Relaxed structures from a DFT study of Cu on Mo's site in free-standing monolayer 2H-MoSe2

They can include metastable forms and reference structures, such as a clean host or a free molecule. Learned potentials proposed many of the starting structures, and made any amorphous part.

A slab (CuMo35Se72, charge +1, net moment 4 μB), relaxed in r2SCAN+rVV10:
108
Lattice="19.822 0 0 -9.911 17.1663 0 0 0 19" pbc="T T F"
Se 6.597 1.907 7.841
Se 9.903 1.909 7.839
Se 13.202 1.911 7.842
Se 16.5 1.924 7.842
Se -1.667 4.82 7.823
Se 1.647 4.806 7.83
Se 4.949 4.76 7.841
Se 8.251 4.764 7.842
Se 11.553 4.768 7.841
Se 14.853 4.78 7.841
Se -3.309 7.642 7.839
Se 0 7.648 7.842
Se 3.306 7.635 7.843
Se 6.604 7.622 7.84
Se 9.905 7.622 7.841
Se 13.209 7.627 7.84
Se -4.947 10.48 7.839
Se -1.645 10.494 7.84
Se 1.658 10.497 7.84
Se 4.96 10.491 7.842
Se 8.256 10.478 7.842
Se 11.566 10.474 7.841
Se -6.57 13.313 7.822
Se -3.288 13.343 7.841
Se 9.916 13.329 7.842
Se 0.009 13.354 7.84
Se 3.31 13.356 7.846
Se 6.604 13.35 7.827
Se -4.925 16.191 7.829
Se -1.645 16.213 7.842
Se 1.654 16.217 7.842
Se 4.952 16.212 7.828
Se 3.271 1.888 7.856
Se -0.032 1.977 7.866
Se -8.212 16.149 7.863
Se 8.308 16.241 7.909
Mo 6.609 -0.001 9.5
Mo 9.912 0.005 9.5
Mo 13.217 0.002 9.5
Mo 16.467 0.019 9.5
Cu 0.203 0.114 9.5
Mo 1.629 2.928 9.5
Mo 4.941 2.853 9.5
Mo 8.249 2.856 9.5
Mo 11.551 2.862 9.5
Mo 14.848 2.874 9.5
Mo 18.11 2.95 9.501
Mo -3.315 5.742 9.5
Mo -0.006 5.741 9.5
Mo 3.303 5.724 9.5
Mo 6.598 5.717 9.5
Mo 9.903 5.718 9.5
Mo 13.205 5.725 9.5
Mo -1.654 8.591 9.5
Mo 1.655 8.592 9.5
Mo 4.96 8.582 9.5
Mo 8.253 8.573 9.5
Mo 11.56 8.574 9.5
Mo 14.863 8.581 9.5
Mo -6.596 11.425 9.5
Mo -3.298 11.438 9.5
Mo 0.006 11.448 9.5
Mo 3.31 11.445 9.5
Mo 6.61 11.446 9.5
Mo 9.913 11.423 9.5
Mo 11.611 14.21 9.5
Mo -4.942 14.291 9.5
Mo -1.642 14.304 9.5
Mo 1.656 14.31 9.5
Mo 4.97 14.314 9.5
Mo 8.249 14.252 9.5
Mo -6.561 17.113 9.5
Se 3.271 1.888 11.144
Se -0.032 1.978 11.135
Se -8.212 16.149 11.136
Se 8.308 16.241 11.092
Se 6.597 1.906 11.159
Se 9.903 1.909 11.16
Se 13.202 1.911 11.159
Se 16.5 1.924 11.159
Se -1.667 4.82 11.178
Se 1.647 4.806 11.17
Se 4.949 4.76 11.159
Se 8.251 4.764 11.158
Se 11.553 4.768 11.159
Se 14.853 4.78 11.16
Se -3.309 7.642 11.161
Se 0 7.648 11.159
Se 3.306 7.635 11.158
Se 6.604 7.622 11.16
Se 9.905 7.622 11.159
Se 13.209 7.627 11.16
Se -4.947 10.48 11.161
Se -1.646 10.494 11.16
Se 1.658 10.497 11.16
Se 4.96 10.491 11.158
Se 8.256 10.478 11.158
Se 11.566 10.474 11.159
Se -6.57 13.313 11.177
Se -3.288 13.343 11.158
Se 9.917 13.329 11.158
Se 0.008 13.354 11.16
Se 3.31 13.356 11.154
Se 6.605 13.35 11.173
Se -4.925 16.191 11.17
Se -1.646 16.213 11.157
Se 1.654 16.217 11.158
Se 4.952 16.212 11.173

A slab (CuMo35Se72, charge +1, net moment 4 μB), relaxed in rev-vdW-DF2:
108
Lattice="19.8217 0 0 -9.9108 17.1661 0 0 0 19" pbc="T T F"
Se 3.272 1.889 7.839
Se 6.597 1.906 7.825
Se 9.903 1.908 7.824
Se 13.201 1.911 7.826
Se 16.498 1.925 7.823
Se -0.034 1.98 7.846
Se -1.666 4.815 7.807
Se 1.647 4.802 7.815
Se 4.949 4.76 7.826
Se 8.252 4.764 7.827
Se 11.553 4.767 7.826
Se 14.853 4.778 7.826
Se -3.309 7.64 7.824
Se 0 7.645 7.827
Se 3.306 7.634 7.827
Se 6.604 7.622 7.824
Se 9.905 7.622 7.826
Se 13.209 7.626 7.824
Se -4.949 10.48 7.824
Se -1.646 10.493 7.825
Se 1.658 10.496 7.825
Se 4.96 10.491 7.827
Se 8.256 10.477 7.826
Se 11.565 10.473 7.826
Se -6.573 13.315 7.806
Se -3.289 13.343 7.827
Se 9.916 13.326 7.822
Se 0.008 13.353 7.825
Se 3.312 13.356 7.831
Se 6.607 13.351 7.812
Se -8.21 16.145 7.843
Se -4.927 16.191 7.814
Se -1.646 16.212 7.827
Se 1.655 16.216 7.827
Se 4.955 16.212 7.812
Se 8.311 16.242 7.895
Mo 9.912 0.004 9.5
Mo 13.219 0.001 9.5
Mo 16.47 0.025 9.501
Cu 0.213 0.119 9.5
Mo 1.63 2.921 9.5
Mo 4.941 2.852 9.5
Mo 8.25 2.856 9.5
Mo 11.551 2.861 9.5
Mo 14.848 2.871 9.5
Mo 18.102 2.943 9.501
Mo -3.313 5.738 9.5
Mo -0.006 5.737 9.5
Mo 3.303 5.723 9.5
Mo 6.598 5.716 9.5
Mo 9.903 5.717 9.5
Mo 13.205 5.724 9.5
Mo -1.655 8.59 9.5
Mo 1.655 8.59 9.5
Mo 4.96 8.581 9.5
Mo 8.253 8.573 9.5
Mo 11.56 8.573 9.5
Mo 14.861 8.58 9.5
Mo -6.598 11.427 9.5
Mo -3.299 11.437 9.5
Mo 0.006 11.447 9.5
Mo 3.31 11.445 9.5
Mo 6.611 11.447 9.5
Mo 9.911 11.423 9.5
Mo 11.602 14.206 9.5
Mo -4.945 14.292 9.5
Mo -1.643 14.304 9.5
Mo 1.656 14.31 9.5
Mo 4.973 14.315 9.5
Mo 8.256 14.251 9.5
Mo -6.565 17.116 9.5
Mo -3.302 17.164 9.5
Se 8.311 16.242 11.106
Se 3.273 1.889 11.161
Se 6.597 1.906 11.174
Se 9.903 1.908 11.176
Se 13.201 1.911 11.175
Se 16.498 1.925 11.178
Se -0.034 1.981 11.156
Se -1.666 4.815 11.194
Se 1.647 4.802 11.186
Se 4.949 4.76 11.174
Se 8.252 4.764 11.173
Se 11.553 4.767 11.174
Se 14.853 4.778 11.175
Se -3.309 7.64 11.176
Se 0 7.645 11.174
Se 3.306 7.634 11.173
Se 6.604 7.622 11.176
Se 9.906 7.622 11.174
Se 13.209 7.626 11.176
Se -4.949 10.48 11.176
Se -1.646 10.493 11.175
Se 1.658 10.496 11.175
Se 4.96 10.491 11.174
Se 8.256 10.477 11.174
Se 11.565 10.473 11.174
Se -6.573 13.315 11.193
Se -3.29 13.343 11.173
Se 9.917 13.326 11.178
Se 0.008 13.353 11.175
Se 3.312 13.356 11.169
Se 6.607 13.351 11.189
Se -8.21 16.145 11.156
Se -4.927 16.191 11.185
Se -1.646 16.212 11.173
Se 1.655 16.216 11.174
Se 4.955 16.212 11.189

A slab (CuMo80Se162, charge +1, net moment 4 μB), relaxed in r2SCAN+rVV10:
243
Lattice="29.733 0 0 -14.8665 25.7495 0 0 0 19" pbc="T T F"
Se 6.599 1.906 7.842
Se 9.908 1.908 7.842
Se 13.212 1.909 7.843
Se 16.514 1.91 7.842
Se 19.815 1.912 7.841
Se 23.113 1.915 7.843
Se 26.409 1.927 7.843
Se -1.672 4.826 7.824
Se 1.645 4.807 7.832
Se 4.95 4.761 7.842
Se 8.255 4.766 7.843
Se 11.559 4.768 7.842
Se 14.861 4.769 7.842
Se 18.163 4.771 7.842
Se 21.463 4.775 7.842
Se 24.76 4.787 7.842
Se 3.305 7.637 7.844
Se 6.606 7.627 7.842
Se 9.908 7.627 7.842
Se 13.211 7.627 7.842
Se 16.512 7.629 7.842
Se 19.814 7.632 7.842
Se 23.116 7.641 7.842
Se -3.317 7.653 7.841
Se -0.005 7.652 7.843
Se -4.961 10.502 7.841
Se -1.656 10.503 7.842
Se 1.653 10.499 7.842
Se 4.958 10.493 7.843
Se 8.259 10.488 7.843
Se 11.561 10.486 7.842
Se 14.863 10.486 7.842
Se 18.166 10.488 7.842
Se 21.468 10.493 7.842
Se 9.911 13.347 7.842
Se 13.213 13.344 7.842
Se 16.517 13.343 7.842
Se 19.822 13.346 7.842
Se -6.607 13.352 7.841
Se -3.303 13.357 7.842
Se 0.003 13.357 7.842
Se 3.307 13.355 7.843
Se 6.61 13.352 7.842
Se -8.252 16.202 7.841
Se -4.95 16.211 7.842
Se -1.647 16.215 7.842
Se 1.657 16.216 7.843
Se 4.96 16.215 7.843
Se 8.262 16.211 7.843
Se 11.563 16.204 7.841
Se 14.867 16.199 7.842
Se 18.173 16.197 7.841
Se -9.897 19.049 7.841
Se 16.526 19.049 7.842
Se -6.597 19.065 7.841
Se -3.297 19.073 7.842
Se 0.006 19.076 7.843
Se 3.31 19.077 7.843
Se 6.613 19.076 7.843
Se 9.916 19.071 7.843
Se 13.215 19.058 7.843
Se -11.523 21.888 7.823
Se -8.241 21.919 7.843
Se -4.947 21.931 7.842
Se -1.647 21.936 7.843
Se 1.656 21.938 7.843
Se 4.96 21.939 7.843
Se 8.265 21.938 7.848
Se 11.561 21.932 7.828
Se 14.874 21.908 7.843
Se -9.88 24.77 7.832
Se -6.6 24.793 7.843
Se -3.301 24.797 7.843
Se 0.001 24.798 7.842
Se 3.304 24.799 7.843
Se 6.608 24.801 7.843
Se 9.908 24.795 7.828
Se 3.271 1.888 7.856
Se -0.035 1.977 7.869
Se -13.169 24.729 7.866
Se 13.259 24.821 7.905
Mo 9.914 0.002 9.5
Mo 13.215 0.001 9.5
Mo 16.518 0.003 9.5
Mo 19.821 0.006 9.5
Mo 23.128 0.004 9.5
Mo 26.377 0.02 9.501
Cu 0.189 0.105 9.5
Mo 1.628 2.927 9.5
Mo 4.942 2.853 9.5
Mo 8.253 2.857 9.5
Mo 11.558 2.861 9.5
Mo 14.862 2.862 9.5
Mo 18.164 2.864 9.5
Mo 21.463 2.867 9.5
Mo 24.759 2.879 9.5
Mo 28.019 2.954 9.501
Mo -0.009 5.745 9.5
Mo 3.302 5.725 9.5
Mo 6.6 5.718 9.5
Mo 9.907 5.72 9.5
Mo 13.21 5.721 9.5
Mo 16.512 5.723 9.5
Mo 19.813 5.726 9.5
Mo 23.113 5.735 9.5
Mo -3.32 5.75 9.5
Mo -4.966 8.598 9.5
Mo -1.66 8.598 9.5
Mo 1.652 8.593 9.5
Mo 4.958 8.584 9.5
Mo 8.257 8.579 9.5
Mo 11.559 8.58 9.5
Mo 14.862 8.58 9.5
Mo 18.163 8.583 9.5
Mo 21.465 8.588 9.5
Mo -6.612 11.448 9.5
Mo 3.306 11.447 9.5
Mo 6.609 11.444 9.5
Mo 9.91 11.44 9.5
Mo 13.212 11.438 9.5
Mo 16.514 11.439 9.5
Mo 19.818 11.442 9.5
Mo -3.307 11.452 9.5
Mo 0 11.45 9.5
Mo -8.258 14.299 9.5
Mo -4.955 14.306 9.5
Mo -1.65 14.309 9.5
Mo 1.655 14.309 9.5
Mo 4.96 14.307 9.5
Mo 8.261 14.304 9.5
Mo 11.562 14.299 9.5
Mo 14.866 14.295 9.5
Mo 18.17 14.295 9.5
Mo 16.523 17.149 9.5
Mo 19.828 17.148 9.5
Mo -6.602 17.16 9.5
Mo -3.3 17.166 9.5
Mo 0.005 17.169 9.5
Mo 3.309 17.169 9.5
Mo 6.612 17.168 9.5
Mo 9.915 17.163 9.5
Mo 13.214 17.154 9.5
Mo -11.546 19.999 9.5
Mo -8.25 20.012 9.5
Mo -4.949 20.025 9.5
Mo -1.647 20.029 9.5
Mo 1.657 20.031 9.5
Mo 4.962 20.031 9.5
Mo 8.267 20.027 9.5
Mo 11.568 20.027 9.5
Mo 14.873 20.002 9.5
Mo 13.206 22.833 9.5
Mo 16.569 22.789 9.5
Mo -9.896 22.869 9.5
Mo -6.598 22.883 9.5
Mo -3.3 22.889 9.5
Mo 0.003 22.891 9.5
Mo 3.308 22.892 9.5
Mo 6.611 22.895 9.5
Mo 9.927 22.897 9.5
Mo -11.517 25.694 9.5
Mo -8.256 25.746 9.5
Se 3.271 1.887 11.144
Se -0.035 1.978 11.133
Se -13.169 24.729 11.133
Se 13.259 24.821 11.095
Se 6.599 1.906 11.158
Se 9.908 1.908 11.158
Se 13.212 1.909 11.157
Se 16.514 1.91 11.158
Se 19.815 1.912 11.159
Se 23.112 1.915 11.158
Se 26.409 1.927 11.158
Se -1.672 4.826 11.177
Se 1.645 4.807 11.168
Se 4.951 4.761 11.158
Se 8.255 4.766 11.157
Se 11.559 4.768 11.158
Se 14.861 4.769 11.158
Se 18.163 4.771 11.158
Se 21.463 4.775 11.158
Se 24.76 4.787 11.159
Se 3.305 7.637 11.157
Se 6.606 7.627 11.158
Se 9.908 7.627 11.158
Se 13.211 7.627 11.158
Se 16.512 7.629 11.158
Se 19.814 7.632 11.158
Se 23.116 7.641 11.158
Se -3.317 7.654 11.159
Se -0.005 7.652 11.157
Se -4.961 10.502 11.159
Se -1.656 10.503 11.158
Se 1.653 10.499 11.158
Se 4.958 10.493 11.158
Se 8.259 10.488 11.157
Se 11.561 10.486 11.158
Se 14.863 10.486 11.158
Se 18.166 10.488 11.158
Se 21.468 10.493 11.158
Se 9.911 13.347 11.158
Se 13.213 13.344 11.158
Se 16.517 13.343 11.158
Se 19.822 13.346 11.158
Se -6.607 13.352 11.159
Se -3.303 13.357 11.158
Se 0.003 13.357 11.158
Se 3.307 13.355 11.157
Se 6.61 13.352 11.158
Se -8.252 16.202 11.159
Se -4.95 16.211 11.158
Se -1.647 16.215 11.158
Se 1.657 16.216 11.157
Se 4.96 16.215 11.157
Se 8.262 16.211 11.157
Se 11.563 16.204 11.159
Se 14.867 16.199 11.158
Se 18.173 16.197 11.159
Se -9.897 19.049 11.159
Se 16.526 19.049 11.158
Se -6.597 19.066 11.159
Se -3.297 19.073 11.158
Se 0.006 19.076 11.157
Se 3.31 19.077 11.157
Se 6.613 19.076 11.158
Se 9.916 19.071 11.157
Se 13.215 19.058 11.158
Se -11.523 21.888 11.176
Se -8.241 21.919 11.157
Se -4.947 21.931 11.158
Se -1.647 21.936 11.157
Se 1.656 21.938 11.157
Se 4.96 21.939 11.158
Se 8.265 21.938 11.153
Se 11.561 21.931 11.172
Se 14.874 21.908 11.157
Se -9.88 24.77 11.168
Se -6.6 24.793 11.156
Se -3.301 24.797 11.158
Se 0.001 24.798 11.158
Se 3.304 24.799 11.157
Se 6.607 24.801 11.157
Se 9.907 24.795 11.172

A slab (CuMo35Se72, net moment 5 μB), relaxed in rev-vdW-DF2:
108
Lattice="19.8217 0 0 -9.9108 17.1661 0 0 0 19" pbc="T T F"
Se 3.303 1.907 7.831
Se 6.611 1.907 7.825
Se 9.912 1.908 7.825
Se 13.212 1.907 7.828
Se 16.52 1.906 7.835
Se -1.653 4.799 7.808
Se 1.653 4.8 7.808
Se 4.958 4.772 7.825
Se 8.26 4.768 7.826
Se 11.563 4.768 7.827
Se 14.865 4.771 7.827
Se -3.305 7.635 7.825
Se 0 7.641 7.826
Se 3.305 7.635 7.824
Se 6.608 7.629 7.824
Se 9.911 7.629 7.826
Se 13.214 7.629 7.825
Se -4.951 10.486 7.824
Se -1.65 10.491 7.823
Se 1.65 10.492 7.824
Se 4.952 10.487 7.825
Se 8.257 10.488 7.827
Se 11.564 10.488 7.827
Se -6.581 13.335 7.809
Se -3.294 13.346 7.827
Se 0 13.349 7.824
Se 3.295 13.346 7.828
Se 6.582 13.336 7.81
Se 9.911 13.353 7.833
Se -4.928 16.198 7.808
Se -1.646 16.211 7.825
Se 1.647 16.211 7.826
Se 4.928 16.198 7.81
Se 0 1.94 7.863
Se -8.231 16.196 7.862
Se 8.231 16.198 7.866
Cu 0.003 -0.001 9.499
Mo 9.911 0.001 9.499
Mo -1.681 2.931 9.499
Mo 1.683 2.931 9.498
Mo 4.962 2.865 9.497
Mo 8.262 2.86 9.498
Mo 11.561 2.86 9.499
Mo 14.86 2.865 9.5
Mo -3.303 5.732 9.499
Mo 0 5.733 9.498
Mo 3.303 5.732 9.498
Mo 6.608 5.724 9.498
Mo 9.911 5.722 9.498
Mo 13.214 5.725 9.499
Mo -4.957 8.582 9.498
Mo -1.654 8.589 9.498
Mo 1.654 8.589 9.498
Mo 4.957 8.583 9.498
Mo 8.257 8.582 9.498
Mo 11.565 8.581 9.499
Mo -6.598 11.44 9.499
Mo -3.299 11.439 9.498
Mo 0 11.444 9.499
Mo 3.3 11.439 9.499
Mo 6.599 11.44 9.5
Mo 9.911 11.437 9.499
Mo -8.213 14.245 9.499
Mo 8.215 14.244 9.501
Mo -4.946 14.3 9.498
Mo -1.646 14.304 9.499
Mo 1.646 14.304 9.5
Mo 4.946 14.3 9.501
Mo -6.532 17.158 9.498
Mo -3.296 17.161 9.498
Mo 3.296 17.161 9.5
Mo 6.531 17.157 9.502
Se 0.001 1.941 11.135
Se -8.229 16.196 11.136
Se 8.232 16.197 11.137
Se 3.304 1.908 11.164
Se 6.611 1.908 11.17
Se 9.911 1.908 11.173
Se 13.211 1.908 11.172
Se 16.52 1.907 11.166
Se -1.652 4.8 11.189
Se 1.654 4.8 11.188
Se 4.958 4.771 11.17
Se 8.259 4.769 11.17
Se 11.562 4.769 11.171
Se 14.864 4.772 11.172
Se -3.305 7.635 11.173
Se 0 7.641 11.17
Se 3.305 7.635 11.172
Se 6.608 7.629 11.172
Se 9.911 7.629 11.17
Se 13.214 7.629 11.173
Se -4.951 10.486 11.173
Se -1.65 10.491 11.173
Se 1.65 10.491 11.174
Se 4.951 10.486 11.173
Se 8.257 10.487 11.171
Se 11.565 10.487 11.171
Se -6.58 13.335 11.189
Se -3.294 13.346 11.17
Se 0 13.349 11.174
Se 3.294 13.345 11.172
Se 6.582 13.334 11.191
Se 9.912 13.352 11.167
Se -4.928 16.198 11.189
Se -1.646 16.211 11.173
Se 1.645 16.211 11.174
Se 4.927 16.198 11.192

A slab (CuMo80Se162, net moment 5 μB), relaxed in r2SCAN+rVV10:
243
Lattice="29.733 0 0 -14.8665 25.7495 0 0 0 19" pbc="T T F"
Se 6.614 1.907 7.841
Se 9.916 1.908 7.841
Se 13.216 1.908 7.841
Se 16.517 1.908 7.841
Se 19.817 1.908 7.842
Se 23.12 1.907 7.844
Se -1.654 4.807 7.825
Se 1.654 4.807 7.824
Se 4.959 4.774 7.841
Se 8.262 4.77 7.842
Se 11.564 4.769 7.842
Se 14.867 4.769 7.841
Se 18.169 4.769 7.842
Se 21.472 4.77 7.843
Se 24.774 4.773 7.843
Se -3.309 7.643 7.841
Se 0 7.649 7.843
Se 3.309 7.643 7.84
Se 6.61 7.633 7.841
Se 9.913 7.63 7.842
Se 13.215 7.63 7.842
Se 16.518 7.63 7.842
Se 19.82 7.63 7.842
Se 23.123 7.633 7.842
Se -4.958 10.496 7.841
Se -1.653 10.5 7.841
Se 1.653 10.5 7.84
Se 4.958 10.496 7.841
Se 8.261 10.492 7.841
Se 11.563 10.49 7.841
Se 14.867 10.49 7.842
Se 18.169 10.49 7.841
Se 21.472 10.492 7.841
Se 9.911 13.35 7.841
Se 13.215 13.35 7.842
Se 16.518 13.35 7.842
Se 19.822 13.35 7.841
Se -6.607 13.352 7.841
Se -3.304 13.355 7.841
Se 0 13.356 7.841
Se 3.304 13.355 7.841
Se 6.607 13.352 7.841
Se -8.255 16.208 7.841
Se -4.953 16.211 7.841
Se -1.651 16.213 7.841
Se 1.651 16.213 7.841
Se 4.953 16.211 7.841
Se 8.255 16.208 7.841
Se 11.561 16.208 7.842
Se 14.867 16.21 7.842
Se 18.172 16.208 7.841
Se -9.901 19.062 7.841
Se -6.599 19.068 7.84
Se -3.3 19.072 7.841
Se 0 19.073 7.841
Se 3.3 19.072 7.841
Se 6.6 19.068 7.841
Se 9.902 19.063 7.841
Se 13.211 19.069 7.843
Se 16.521 19.069 7.843
Se -11.531 21.913 7.826
Se -8.243 21.925 7.843
Se -4.947 21.931 7.84
Se -1.649 21.933 7.841
Se 1.649 21.933 7.841
Se 4.947 21.931 7.841
Se 8.243 21.926 7.844
Se 11.532 21.914 7.827
Se -9.876 24.779 7.825
Se -6.593 24.793 7.841
Se -3.298 24.795 7.841
Se 0 24.795 7.841
Se 3.297 24.795 7.841
Se 6.593 24.793 7.842
Se 9.877 24.778 7.827
Se 0 1.939 7.881
Se 3.303 1.907 7.85
Se 26.431 1.905 7.854
Se 14.867 21.937 7.852
Se -13.187 24.78 7.88
Se 13.187 24.781 7.884
Cu 0.003 -0.001 9.5
Mo 9.92 0 9.499
Mo 13.217 0 9.499
Mo 16.515 0 9.499
Mo 19.813 0 9.499
Mo -1.678 2.939 9.499
Mo 1.68 2.939 9.498
Mo 4.965 2.866 9.497
Mo 8.265 2.861 9.498
Mo 11.566 2.862 9.499
Mo 14.867 2.862 9.499
Mo 18.167 2.862 9.499
Mo 21.469 2.861 9.499
Mo 24.769 2.866 9.5
Mo -3.306 5.738 9.499
Mo 0 5.741 9.498
Mo 3.306 5.739 9.498
Mo 6.61 5.727 9.498
Mo 9.913 5.723 9.499
Mo 13.215 5.723 9.499
Mo 16.518 5.723 9.499
Mo 19.82 5.723 9.499
Mo 23.123 5.727 9.499
Mo -4.96 8.592 9.499
Mo -1.656 8.597 9.498
Mo 1.656 8.597 9.498
Mo 4.961 8.591 9.499
Mo 8.261 8.585 9.499
Mo 11.564 8.583 9.499
Mo 14.867 8.583 9.499
Mo 18.169 8.583 9.499
Mo 21.472 8.585 9.499
Mo -6.609 11.447 9.499
Mo -3.305 11.45 9.499
Mo 3.305 11.45 9.499
Mo 6.609 11.447 9.499
Mo 9.912 11.444 9.499
Mo 13.215 11.443 9.499
Mo 16.518 11.443 9.499
Mo 19.821 11.444 9.499
Mo 0 11.451 9.499
Mo -8.258 14.303 9.499
Mo -4.955 14.306 9.499
Mo -1.652 14.308 9.499
Mo 1.652 14.308 9.499
Mo 4.955 14.306 9.499
Mo 8.258 14.303 9.499
Mo 11.562 14.303 9.499
Mo 14.867 14.303 9.499
Mo 18.171 14.303 9.499
Mo -9.907 17.158 9.499
Mo -6.603 17.162 9.499
Mo -3.302 17.165 9.499
Mo 0 17.166 9.499
Mo 3.302 17.165 9.499
Mo 6.603 17.162 9.499
Mo 9.906 17.158 9.499
Mo 13.212 17.162 9.499
Mo 16.521 17.162 9.499
Mo -11.549 20.017 9.499
Mo -8.249 20.017 9.498
Mo -4.95 20.024 9.499
Mo -1.65 20.026 9.499
Mo 1.65 20.026 9.499
Mo 4.95 20.024 9.499
Mo 8.25 20.017 9.499
Mo 11.55 20.017 9.5
Mo 14.866 20.018 9.5
Mo -13.161 22.827 9.499
Mo 13.162 22.826 9.501
Mo -9.895 22.879 9.499
Mo -6.594 22.885 9.499
Mo -3.298 22.887 9.499
Mo 0 22.888 9.499
Mo 3.298 22.887 9.499
Mo 6.594 22.885 9.499
Mo 9.895 22.88 9.501
Mo -11.483 25.735 9.498
Mo -8.244 25.743 9.498
Mo 8.244 25.743 9.501
Mo 11.481 25.734 9.502
Se 0.001 1.94 11.117
Se 3.303 1.908 11.145
Se 26.432 1.907 11.148
Se 14.868 21.936 11.148
Se -13.185 24.78 11.118
Se 13.188 24.781 11.119
Se 6.614 1.908 11.154
Se 9.916 1.908 11.157
Se 13.216 1.908 11.156
Se 16.517 1.908 11.156
Se 19.817 1.908 11.156
Se 23.119 1.908 11.156
Se -1.653 4.808 11.173
Se 1.655 4.807 11.172
Se 4.959 4.774 11.154
Se 8.261 4.77 11.155
Se 11.564 4.769 11.156
Se 14.867 4.769 11.156
Se 18.169 4.769 11.156
Se 21.471 4.77 11.155
Se 24.774 4.774 11.156
Se -3.308 7.643 11.156
Se 0 7.649 11.154
Se 3.309 7.643 11.156
Se 6.61 7.633 11.156
Se 9.913 7.63 11.156
Se 13.215 7.63 11.156
Se 16.518 7.63 11.156
Se 19.82 7.63 11.156
Se 23.123 7.633 11.156
Se -4.958 10.496 11.156
Se -1.653 10.5 11.157
Se 1.653 10.5 11.157
Se 4.958 10.496 11.156
Se 8.261 10.492 11.156
Se 11.563 10.49 11.156
Se 14.867 10.49 11.156
Se 18.169 10.49 11.156
Se 21.472 10.492 11.156
Se 9.911 13.35 11.156
Se 13.215 13.35 11.156
Se 16.518 13.35 11.156
Se 19.822 13.35 11.156
Se -6.607 13.352 11.157
Se -3.304 13.355 11.157
Se 0 13.356 11.156
Se 3.304 13.355 11.157
Se 6.607 13.352 11.157
Se -8.255 16.208 11.156
Se -4.953 16.211 11.157
Se -1.651 16.213 11.157
Se 1.651 16.213 11.157
Se 4.953 16.211 11.157
Se 8.255 16.208 11.156
Se 11.561 16.208 11.156
Se 14.867 16.21 11.155
Se 18.172 16.208 11.157
Se -9.901 19.062 11.156
Se -6.599 19.068 11.157
Se -3.3 19.072 11.156
Se 0 19.073 11.157
Se 3.3 19.072 11.156
Se 6.6 19.068 11.157
Se 9.902 19.062 11.157
Se 13.211 19.068 11.155
Se 16.522 19.068 11.155
Se -11.53 21.913 11.172
Se -8.242 21.925 11.154
Se -4.947 21.93 11.158
Se -1.649 21.933 11.157
Se 1.649 21.933 11.157
Se 4.947 21.931 11.157
Se 8.242 21.925 11.155
Se 11.531 21.913 11.174
Se -9.876 24.779 11.172
Se -6.593 24.793 11.156
Se -3.298 24.795 11.156
Se 0 24.795 11.157
Se 3.297 24.795 11.156
Se 6.592 24.793 11.157
Se 9.876 24.778 11.176

A slab (CuMo35Se72, charge -1, net moment 4 μB), relaxed in rev-vdW-DF2:
108
Lattice="19.8217 0 0 -9.9108 17.1661 0 0 0 19" pbc="T T F"
Se 8.087 16.114 7.676
Se 13.212 1.908 7.84
Se 16.553 1.924 7.843
Se 14.875 4.775 7.849
Se 13.218 7.631 7.85
Se 4.937 10.472 7.844
Se 8.258 10.489 7.84
Se 11.572 10.495 7.849
Se 3.269 13.331 7.831
Se 6.551 13.301 7.79
Se 9.943 13.373 7.842
Se 1.626 16.206 7.845
Se 4.882 16.189 7.789
Se 3.288 1.898 7.946
Se 6.596 1.907 7.893
Se 9.903 1.907 7.862
Se -1.635 4.799 7.86
Se 1.654 4.767 7.898
Se 4.95 4.758 7.893
Se 8.254 4.765 7.869
Se 11.563 4.769 7.853
Se -3.299 7.637 7.857
Se 0.004 7.632 7.874
Se 3.299 7.623 7.871
Se 6.603 7.623 7.862
Se 9.912 7.629 7.853
Se -4.947 10.491 7.857
Se -1.653 10.49 7.859
Se 1.64 10.482 7.856
Se -0.014 13.345 7.856
Se -6.572 13.351 7.861
Se -3.3 13.353 7.874
Se -4.955 16.214 7.898
Se -1.66 16.212 7.871
Se -0.007 1.876 7.998
Se -8.287 16.221 7.997
Mo 8.195 14.269 9.425
Mo 6.543 17.127 9.424
Mo 8.265 2.861 9.546
Mo 11.566 2.859 9.522
Mo 14.868 2.858 9.507
Mo -3.301 5.737 9.532
Mo 6.61 5.727 9.546
Mo 9.914 5.724 9.528
Mo 13.219 5.724 9.521
Mo -4.954 8.584 9.526
Mo -1.653 8.591 9.537
Mo 1.652 8.59 9.542
Mo 4.952 8.584 9.533
Mo 8.259 8.587 9.522
Mo 11.567 8.586 9.522
Mo -6.592 11.439 9.532
Mo -3.297 11.439 9.537
Mo -0.004 11.442 9.532
Mo 3.293 11.437 9.519
Mo 6.587 11.431 9.506
Mo 9.909 11.447 9.508
Mo -1.645 14.302 9.542
Mo 1.64 14.299 9.519
Mo 4.929 14.29 9.479
Mo -0.001 17.163 9.534
Mo 3.282 17.155 9.507
Mo -1.669 2.949 9.565
Mo 1.673 2.926 9.62
Mo 4.964 2.866 9.583
Mo 0 5.741 9.562
Mo 3.306 5.739 9.562
Mo -8.193 14.246 9.565
Mo -4.939 14.295 9.562
Mo -6.54 17.152 9.62
Mo -3.287 17.16 9.563
Cu 0.406 0.232 9.789
Se 8.335 16.256 10.987
Se 6.63 1.908 11.235
Se 9.927 1.907 11.205
Se 13.224 1.898 11.183
Se 16.521 1.853 11.153
Se -1.67 4.822 11.245
Se 4.967 4.788 11.235
Se 8.271 4.775 11.211
Se 11.571 4.767 11.194
Se 14.867 4.756 11.19
Se -3.311 7.639 11.205
Se 6.615 7.644 11.205
Se 9.914 7.637 11.194
Se 13.213 7.629 11.195
Se -0.003 7.655 11.22
Se 3.309 7.653 11.221
Se -4.951 10.48 11.205
Se -1.649 10.492 11.211
Se 1.652 10.5 11.206
Se 4.951 10.499 11.195
Se 8.256 10.503 11.183
Se 11.553 10.497 11.19
Se -6.57 13.308 11.245
Se -3.283 13.336 11.22
Se 0.009 13.347 11.207
Se 3.303 13.351 11.181
Se 6.594 13.362 11.155
Se 9.866 13.381 11.155
Se -1.629 16.205 11.221
Se 1.657 16.205 11.195
Se 4.958 16.196 11.156
Se 3.323 1.918 11.274
Se -0.016 2.057 11.323
Se 1.661 4.833 11.264
Se -8.136 16.123 11.324
Se -4.895 16.188 11.265
